Relaxed point defects in Ca4GeN4 (P21/c)

Each is one defect in a periodic cell, named by the atoms that it adds and removes. Nearby atoms may have rearranged, and its site needn't be the most stable one. Unless it was free, the lattice is the bulk crystal's, which may come from another functional.

One interstitial Cu atom (Ca32CuGe8N32, charge +3), loosely relaxed in r2SCAN:
73
Lattice="9.232 -6.027 0.011 -9.232 -6.027 -0.011 4.9414 0 -9.947" pbc="T T T"
N 4.299 -4.758 -9.895
N 5.614 -7.463 -9.829
N 5.695 -1.595 -9.768
Ca 0.818 -7.59 -9.585
Ca 10.011 -7.599 -9.525
Ge 2.422 -5.099 -9.541
Ge 11.771 -5.305 -9.437
Cu 4.318 -6.485 -8.944
N -1.08 -6.175 -8.869
N 8.145 -6.131 -8.888
N 1.579 -9.766 -8.815
N 1.564 -3.658 -8.787
Ca 3.804 -8.938 -8.734
Ca 3.906 -2.557 -8.672
Ca -3.579 -5.58 -8.421
N 2.564 -6.543 -8.205
N 11.698 -6.597 -8.054
Ca 6.199 -5.034 -8.089
Ca 7.004 -8.105 -7.71
Ca -2.122 -8.037 -7.633
Ca 0.308 -5.053 -7.256
Ca 9.62 -5.145 -7.241
N 4.942 -9.563 -6.85
N 4.962 -3.5 -6.776
Ca 1.733 -8.549 -6.497
Ca 1.77 -2.464 -6.507
Ca 3.524 -11.594 -6.172
N 5.846 -6.649 -6.205
Ca 3.528 -5.517 -6.221
N -0.77 -9.231 -6.087
N -3.396 -6.673 -6.142
N -0.717 -3.106 -6.103
Ge 4.852 -8.172 -5.546
Ge 4.862 -2.135 -5.474
Ca -2.643 -4.54 -5.446
N 1.722 -4.494 -5.151
Ca 6.546 -4.531 -5.212
N 1.72 -10.524 -5.126
N 3.201 -7.537 -4.9
N 3.203 -1.51 -4.821
Ca -1.657 -7.501 -4.587
Ca 7.592 -7.485 -4.581
Ge 0.075 -3.854 -4.469
Ge 0.062 -9.909 -4.447
N 5.641 -8.879 -3.917
Ca 1.443 -6.476 -3.823
N -0.914 -5.351 -3.837
N 8.336 -5.373 -3.766
N 5.658 -2.844 -3.818
Ca 1.413 -0.468 -3.775
Ca 3.125 -9.532 -3.474
Ca 3.16 -3.524 -3.452
N 0.004 -8.513 -3.137
N -0.029 -2.526 -3.092
Ca 4.572 -6.968 -2.706
Ca -4.67 -6.932 -2.742
Ca -2.175 -3.884 -2.395
Ca 7.114 -3.972 -2.229
N 2.441 -5.497 -1.9
Ca -0.753 -6.587 -1.761
N -6.869 -5.531 -1.849
Ca 8.574 -6.613 -1.563
Ca 1.008 -9.549 -1.253
N -3.229 -5.81 -1.183
Ca 1.07 -3.527 -1.229
N 3.378 -2.361 -1.191
N 3.263 -8.378 -1.139
N 6.035 -5.984 -1.107
Ge 2.369 -6.816 -0.555
Ge -6.857 -6.925 -0.543
Ca -5.222 -4.489 -0.465
Ca 4.159 -4.493 -0.476
N -0.728 -10.691 -0.166

One interstitial Cu atom (Ca32CuGe8N32, charge -1), loosely relaxed in r2SCAN:
73
Lattice="9.232 -6.027 0.011 -9.232 -6.027 -0.011 4.9414 0 -9.947" pbc="T T T"
N 5.711 -7.477 -9.814
N 5.689 -1.426 -9.827
Ca 10.181 -7.614 -9.607
Ca 0.82 -7.556 -9.52
Ge 11.85 -5.192 -9.475
Ge 2.454 -5.129 -9.463
N 8.392 -6.4 -8.875
N -1.092 -6.115 -8.879
N 1.644 -9.707 -8.846
Ca 3.919 -8.639 -8.789
N 1.485 -3.691 -8.751
Ca 3.984 -2.533 -8.723
Cu 7.423 -4.779 -8.495
Ca 5.064 -5.654 -8.377
Ca -3.598 -5.528 -8.426
N 2.616 -6.515 -8.14
N 11.811 -6.533 -8.113
Ca -2.064 -8.101 -7.738
Ca 7.099 -8.036 -7.655
Ca 9.761 -5.124 -7.254
Ca 0.267 -5.051 -7.228
N 4.886 -9.548 -6.84
N 4.481 -3.525 -6.656
Ca 1.822 -8.505 -6.534
Ca 1.928 -2.563 -6.509
Ca 3.545 -11.571 -6.177
N -3.415 -6.703 -6.174
N -0.583 -8.96 -6.073
N 5.786 -6.669 -6.11
Ca 3.415 -5.566 -6.053
N -0.775 -3.137 -6.036
Ca 6.572 -4.484 -5.638
Ge 4.832 -8.185 -5.505
Ge 4.799 -2.128 -5.458
Ca -2.672 -4.536 -5.406
N 1.758 -10.489 -5.141
N 1.656 -4.509 -5.063
N 3.174 -7.564 -4.802
N 3.184 -1.434 -4.763
Ca -1.672 -7.471 -4.57
Ge 0.103 -9.809 -4.487
Ca 7.555 -7.455 -4.538
Ge 0.03 -3.839 -4.402
N 8.328 -5.311 -3.963
N 5.639 -8.919 -3.888
N 5.675 -2.866 -3.887
N -0.954 -5.35 -3.766
Ca 1.396 -0.414 -3.8
Ca 1.394 -6.506 -3.716
Ca 3.188 -9.565 -3.437
Ca 3.093 -3.483 -3.415
N -0.036 -8.507 -3.074
N -0.003 -2.476 -3.068
Ca -4.647 -6.921 -2.727
Ca 4.589 -6.932 -2.734
Ca 7.152 -3.964 -2.389
Ca -2.127 -3.89 -2.281
N -6.822 -5.477 -1.896
N 2.528 -5.5 -1.861
Ca -0.784 -6.549 -1.566
Ca 8.621 -6.545 -1.567
N 3.378 -8.381 -1.261
Ca 1.058 -9.472 -1.23
N 6.126 -5.92 -1.164
N 3.411 -2.292 -1.216
N -3.275 -5.883 -1.109
Ca 1.101 -3.516 -1.037
Ge -6.837 -6.851 -0.574
Ge 2.445 -6.89 -0.54
Ca 4.235 -4.424 -0.528
Ca -5.167 -4.468 -0.447
N -0.681 -10.565 -0.19
N -0.86 -4.483 -0.212

One interstitial Cu atom (Ca32CuGe8N32, atomic moments summing to 0.6 μB), relaxed in r2SCAN:
73
Lattice="9.232 -6.027 0.011 -9.232 -6.027 -0.011 4.9414 0 -9.947" pbc="T T T"
N 5.691 -7.469 -9.821
N 5.695 -1.451 -9.805
Ca 10.13 -7.593 -9.576
Ca 0.823 -7.55 -9.51
Ge 11.845 -5.198 -9.467
Ge 2.461 -5.123 -9.471
N 8.33 -6.276 -8.887
N -1.091 -6.111 -8.867
N 1.636 -9.707 -8.849
Ca 3.903 -8.642 -8.797
N 1.495 -3.672 -8.774
Ca 3.942 -2.523 -8.748
Ca 5.036 -5.673 -8.373
Ca -3.598 -5.505 -8.43
Cu 7.43 -4.727 -8.423
N 2.625 -6.5 -8.136
N 11.783 -6.53 -8.092
Ca -2.111 -8.035 -7.711
Ca 7.073 -8.037 -7.654
Ca 9.813 -5.131 -7.233
Ca 0.285 -5.036 -7.236
N 4.9 -9.546 -6.856
N 4.6 -3.528 -6.725
Ca 1.822 -8.5 -6.529
Ca 1.913 -2.545 -6.517
Ca 3.564 -11.576 -6.162
N -3.41 -6.696 -6.158
N -0.636 -9.055 -6.11
N 5.794 -6.678 -6.11
N -0.759 -3.119 -6.052
Ca 3.442 -5.553 -6.049
Ca 6.578 -4.514 -5.56
Ge 4.834 -8.194 -5.507
Ge 4.819 -2.145 -5.468
Ca -2.658 -4.536 -5.412
N 1.762 -10.497 -5.142
N 1.677 -4.5 -5.083
N 3.178 -7.562 -4.809
N 3.197 -1.464 -4.779
Ca -1.662 -7.488 -4.578
Ge 0.097 -9.847 -4.493
Ca 7.561 -7.466 -4.537
Ge 0.045 -3.84 -4.419
N 5.632 -8.927 -3.886
N 8.336 -5.334 -3.918
N 5.673 -2.885 -3.882
N -0.941 -5.353 -3.791
Ca 1.409 -0.43 -3.799
Ca 1.396 -6.496 -3.732
Ca 3.168 -9.557 -3.433
Ca 3.086 -3.484 -3.411
N -0.013 -8.516 -3.112
N 0.011 -2.484 -3.08
Ca -4.646 -6.935 -2.716
Ca 4.595 -6.945 -2.728
Ca 7.157 -3.966 -2.366
Ca -2.13 -3.897 -2.291
N -6.826 -5.486 -1.887
N 2.51 -5.485 -1.876
Ca 8.628 -6.553 -1.566
Ca -0.785 -6.542 -1.578
Ca 1.051 -9.473 -1.232
N 3.367 -8.36 -1.212
N 3.403 -2.308 -1.179
N -3.264 -5.885 -1.112
N 6.122 -5.942 -1.148
Ca 1.077 -3.51 -1.093
Ge -6.838 -6.855 -0.56
Ge 2.401 -6.862 -0.565
Ca 4.255 -4.436 -0.556
Ca -5.165 -4.468 -0.454
N -0.686 -10.573 -0.189
N -0.843 -4.485 -0.214

One interstitial Cu atom (Ca80CuGe20N80, charge +1), relaxed in r2SCAN:
181
Lattice="-4.9414 6.027 9.947 9.232 12.054 0.011 -4.2906 12.054 -9.958" pbc="T T T"
N 1.574 20.422 -8.792
Ca 3.865 21.556 -8.766
Ca -3.646 12.623 -8.422
Ca -2.166 15.999 -7.674
Ca 0.344 19.018 -7.253
N -4.32 14.547 -6.86
N 4.884 20.594 -6.846
Ca 1.776 15.575 -6.523
Ca 1.797 21.606 -6.514
Ca 3.502 18.541 -6.183
Ca 3.501 24.573 -6.163
N -3.431 11.409 -6.107
N -0.717 14.955 -6.071
N -3.399 17.407 -6.145
N -0.724 20.988 -6.083
Ge -4.381 15.902 -5.515
Ge 4.832 21.94 -5.49
Ca -2.673 7.494 -5.445
Ca -2.646 13.532 -5.418
Ca -2.646 19.549 -5.423
N 1.723 13.577 -5.115
N 1.721 19.603 -5.127
N 1.724 25.632 -5.108
N 3.209 16.546 -4.837
N 3.192 22.582 -4.81
Ge 0.111 8.2 -4.483
Ca -1.675 10.598 -4.546
Ca -1.659 16.608 -4.545
Ge 0.076 20.253 -4.452
Ge 0.074 14.224 -4.441
N -0.877 6.684 -3.913
N -3.578 9.141 -3.89
N -3.586 15.172 -3.887
N 5.648 15.158 -3.881
Ca 1.428 11.586 -3.779
N -0.91 12.723 -3.802
Ca 1.423 17.61 -3.791
N -0.908 18.751 -3.825
Ca 1.419 23.642 -3.762
Ca 3.143 14.547 -3.426
Ca -6.091 14.559 -3.422
Ca 3.142 20.572 -3.434
N 0.012 9.546 -3.147
N 0.011 15.588 -3.101
N 0.012 21.616 -3.114
Ca -4.657 11.127 -2.714
Ca 4.602 11.134 -2.658
Ca 4.585 17.127 -2.703
Ca -4.642 17.152 -2.706
Ca -2.107 8.075 -2.328
Ca -2.16 14.135 -2.282
Ca 7.104 14.137 -2.266
Ca -2.122 20.168 -2.29
N 2.46 6.557 -1.862
N 2.421 12.576 -1.855
N -6.774 18.613 -1.882
N 2.443 18.585 -1.881
N 2.431 24.616 -1.83
Ca -0.662 5.497 -1.552
Ca -0.691 11.55 -1.556
Ca -0.669 17.582 -1.567
Ca -0.669 23.591 -1.541
Ca 1.042 8.579 -1.216
Ca 1.025 14.59 -1.209
N -5.871 15.746 -1.165
N 3.366 15.724 -1.166
Ca 1.041 20.621 -1.215
N 3.365 21.732 -1.195
Ca 1.039 26.673 -1.193
N 3.359 9.707 -1.145
N -3.21 12.159 -1.086
N 6.041 12.168 -1.075
N -3.177 18.208 -1.107
N 6.07 18.158 -1.119
N -3.18 24.208 -1.094
Ge 2.391 5.189 -0.523
Ge 2.374 11.213 -0.525
Ge 2.388 17.227 -0.541
Ge -6.855 17.255 -0.54
Ca 4.127 19.593 -0.459
Ge 2.392 23.219 -0.525
Ca 4.128 7.567 -0.414
Ca -5.162 13.567 -0.378
Ca 4.108 13.594 -0.42
Ca -5.11 19.638 -0.432
N -0.731 7.504 -0.17
N -0.729 19.578 -0.161
N -0.793 13.533 -0.115
N 8.477 13.559 -0.14
N -0.73 25.585 -0.137
N 0.741 4.541 0.144
N 0.719 10.571 0.135
N 0.746 16.582 0.135
N 0.74 22.6 0.148
N 0.716 28.672 0.141
Ca -4.116 10.437 0.364
Ca 5.114 16.527 0.431
Ca -4.116 16.609 0.409
Ca -4.123 22.565 0.443
Ge -2.377 6.844 0.505
Ca 5.098 10.514 0.459
Ge -2.436 12.864 0.545
Ge 6.835 12.902 0.548
Ge -2.366 18.935 0.525
Ge -2.381 24.942 0.532
N 3.181 5.921 1.106
N -3.361 8.337 1.133
N -6.007 11.81 1.114
N 3.16 11.947 1.109
N -3.391 14.437 1.13
Ca -1.024 15.552 1.135
N -6.077 18.013 1.086
N 3.186 17.968 1.089
Ca -1.05 3.489 1.197
Ca -1.045 9.488 1.167
N 5.847 14.397 1.18
N -3.364 20.417 1.173
Ca -1.047 21.556 1.198
Ca 0.675 6.532 1.539
Ca 0.676 12.555 1.533
Ca 0.654 18.581 1.537
Ca 0.699 24.604 1.538
N -2.448 5.497 1.858
N -2.511 11.51 1.894
N 6.774 11.536 1.884
N -2.364 17.564 1.858
N -2.451 23.579 1.869
Ca -7.263 16.084 2.247
Ca 2.117 9.972 2.28
Cu -4.837 14.72 2.306
Ca 2.148 16.026 2.282
Ca 2.088 21.964 2.27
Ca 4.628 12.983 2.714
Ca -4.59 18.985 2.704
Ca 4.639 19 2.686
Ca -4.601 12.292 2.94
N -0.065 8.522 3.105
N -0.004 20.564 3.097
N -0.164 14.601 3.17
Ca -3.028 9.421 3.423
Ca 6.081 15.567 3.441
Ca -2.679 15.506 3.482
Ca -1.422 6.455 3.777
N 0.884 11.391 3.803
Ca -1.407 12.472 3.791
N 0.955 17.428 3.822
Ca -1.407 18.587 3.792
N 0.9 23.428 3.805
N -5.769 14.978 3.86
N 3.564 14.955 3.886
N 3.639 21.05 3.882
Ge -0.087 21.926 4.438
Ge -0.082 9.878 4.45
Ca 1.641 13.537 4.545
Ge -0.014 15.962 4.512
Ca 1.681 19.558 4.543
N -3.191 7.532 4.844
N -3.19 13.576 4.823
N -1.736 4.49 5.121
N -1.736 10.516 5.126
N -1.65 16.619 5.212
Ca 2.64 10.588 5.409
Ca 2.681 16.622 5.428
Ca 2.615 22.623 5.441
Ge -4.828 8.221 5.509
Ge 4.369 14.222 5.517
N 0.716 9.151 6.067
N 3.377 12.724 6.137
N 0.765 15.191 6.104
N 3.406 18.774 6.134
Ca -3.504 5.56 6.186
Ca -3.493 11.567 6.205
Ca -1.773 8.508 6.539
Ca -1.743 14.541 6.564
N -4.915 9.571 6.856
N 4.324 15.587 6.855
Ca -0.334 11.112 7.27
Ca 2.184 14.13 7.689
Ca 3.603 17.585 8.414
Ca -3.897 8.577 8.749
N -1.569 9.716 8.791

One interstitial Cu atom (Ca80CuGe20N80, charge +2, atomic moments summing to 0.8 μB), relaxed in r2SCAN:
181
Lattice="-4.9414 6.027 9.947 9.232 12.054 0.011 -4.2906 12.054 -9.958" pbc="T T T"
N 1.582 20.413 -8.786
Ca 3.908 21.55 -8.745
Ca -3.615 12.551 -8.408
Ca -2.173 15.99 -7.698
Ca 0.355 19.016 -7.262
N -4.314 14.526 -6.846
N 4.926 20.562 -6.84
Ca 1.775 15.609 -6.496
Ca 1.801 21.601 -6.522
N -3.39 17.391 -6.152
Ca 3.519 18.554 -6.158
Ca 3.513 24.555 -6.166
N -3.389 11.37 -6.135
N -0.706 14.944 -6.089
N -0.703 20.976 -6.063
Ge -4.374 15.892 -5.515
Ge 4.86 21.922 -5.499
Ca -2.623 7.504 -5.409
Ca -2.642 13.508 -5.423
Ca -2.635 19.531 -5.437
N 1.744 13.583 -5.137
N 1.728 19.597 -5.102
N 1.733 25.616 -5.116
N 3.204 16.561 -4.801
N 3.21 22.563 -4.819
Ca -1.657 16.584 -4.596
Ca -1.646 10.571 -4.542
Ge 0.086 14.212 -4.454
Ge 0.106 8.193 -4.445
Ge 0.08 20.243 -4.44
N -3.574 9.132 -3.877
N -3.561 15.165 -3.883
N -0.873 6.694 -3.819
Ca 1.452 11.589 -3.791
N -0.881 12.707 -3.828
N 5.639 15.215 -3.78
Ca 1.44 17.616 -3.773
N -0.912 18.736 -3.81
Ca 1.42 23.627 -3.772
Ca -6.085 14.541 -3.442
Ca 3.128 14.556 -3.412
Ca 3.159 20.569 -3.435
N 0.048 9.556 -3.112
N 0.013 15.578 -3.109
N -0.016 21.581 -3.069
Ca -4.648 11.085 -2.704
Ca 4.615 11.121 -2.684
Ca 4.578 17.138 -2.656
Ca -4.653 17.151 -2.73
Ca -2.154 20.198 -2.355
Ca -2.11 8.087 -2.284
Ca -2.133 14.067 -2.3
Ca 7.125 14.154 -2.176
N 2.443 12.568 -1.871
N -6.788 18.586 -1.872
N 2.421 18.598 -1.844
N 2.416 24.596 -1.847
Ca -0.742 17.51 -1.718
Ca -0.641 11.468 -1.571
Ca -0.66 5.508 -1.542
Ca -0.669 23.59 -1.54
Ca 1.061 8.543 -1.208
N 3.393 9.701 -1.183
Ca 1.027 14.555 -1.212
N -5.837 15.725 -1.171
N -3.209 18.271 -1.151
Ca 1.059 20.6 -1.195
N 3.346 21.73 -1.152
Ca 1.044 26.647 -1.201
N -3.198 12.092 -1.115
N 6.052 12.158 -1.079
N 3.288 15.726 -1.103
N 6.056 18.156 -1.09
N -3.173 24.209 -1.101
Ge 2.389 5.187 -0.535
Ge 2.401 11.185 -0.541
Ca -5.123 13.562 -0.45
Ge -6.834 17.22 -0.537
Ge 2.37 17.264 -0.506
Ca -5.174 19.635 -0.458
Ca 4.164 19.609 -0.451
Ge 2.373 23.234 -0.512
Ca 4.133 7.565 -0.436
Ca 4.115 13.584 -0.421
N -0.735 7.495 -0.153
N -0.727 13.412 -0.162
N -0.731 1.478 -0.132
N -0.727 25.582 -0.143
N -0.66 19.401 0.036
N 0.745 4.53 0.142
N 0.765 10.515 0.142
N -8.473 16.577 0.146
N 0.685 16.593 0.156
N 0.733 22.562 0.185
Ca -4.153 10.459 0.441
Ca 5.124 10.5 0.439
Ca -4.11 16.512 0.394
Ge -2.501 19.008 0.45
Ca -4.123 22.586 0.424
Ge -2.377 6.842 0.527
Ge -2.407 12.779 0.498
Ca 5.111 16.515 0.458
Ge -2.375 24.941 0.529
Ge 6.851 12.882 0.553
Cu -0.629 17.604 1.017
N 3.186 5.921 1.098
N -6.06 11.934 1.099
N 3.191 11.92 1.093
N -3.357 14.339 1.131
N -6.004 17.95 1.089
N 3.215 17.968 1.098
Ca -1.036 3.467 1.209
N -3.366 8.343 1.155
Ca -1.037 9.473 1.194
N 5.865 14.386 1.165
Ca -1.109 15.163 1.221
N -3.378 20.466 1.17
Ca -1.023 21.562 1.282
Ca 0.678 6.528 1.54
Ca 0.751 12.474 1.547
Ca 0.659 24.635 1.553
N -2.407 17.58 1.792
N -2.448 5.489 1.875
N -2.48 11.479 1.878
N 6.791 11.517 1.885
Ca 1.246 19.039 1.88
N -2.426 23.576 1.876
Ca 2.151 9.92 2.273
Ca -7.101 15.994 2.277
Ca 2.084 15.986 2.277
Ca 2.144 22.133 2.368
Ca -4.586 12.972 2.69
Ca 4.639 12.976 2.701
Ca -4.612 19.026 2.704
Ca 4.7 18.983 2.719
N -0.014 8.495 3.099
N 0.018 14.535 3.122
N 0.034 20.615 3.19
Ca -3.145 9.541 3.43
Ca 6.09 15.561 3.443
Ca -3.168 15.566 3.461
Ca -1.388 18.576 3.749
Ca -1.418 6.471 3.779
N 0.913 11.363 3.794
Ca -1.415 12.489 3.767
N 0.938 17.46 3.796
N -5.627 14.963 3.87
N 3.577 14.952 3.877
N 3.515 20.92 3.899
N 0.899 23.466 3.876
Ge -0.077 9.866 4.426
Ge -0.057 15.928 4.435
Ca 1.662 13.517 4.547
Ge -0.075 21.969 4.513
N -3.216 7.535 4.824
N -3.185 13.583 4.817
Ca 1.628 19.576 4.758
N -1.725 4.487 5.128
N -1.722 10.515 5.106
N -1.709 16.576 5.074
Ca 2.64 10.583 5.402
Ca 2.675 16.605 5.41
Ge -4.857 8.173 5.516
Ge 4.378 14.214 5.51
Ca 2.646 22.642 5.471
N 0.715 9.135 6.052
N 3.393 12.713 6.143
N 0.737 15.207 6.058
Ca -3.512 5.549 6.183
Ca -3.495 11.59 6.168
N 3.396 18.75 6.214
Ca -1.8 8.528 6.507
Ca -1.773 14.562 6.51
N -4.894 9.561 6.828
N 4.324 15.578 6.849
Ca -0.342 11.113 7.252
Ca 2.178 14.133 7.672
N -2.475 12.571 8.069
Ca 3.616 17.558 8.423
Ca -3.902 8.571 8.742
N -1.57 9.712 8.784
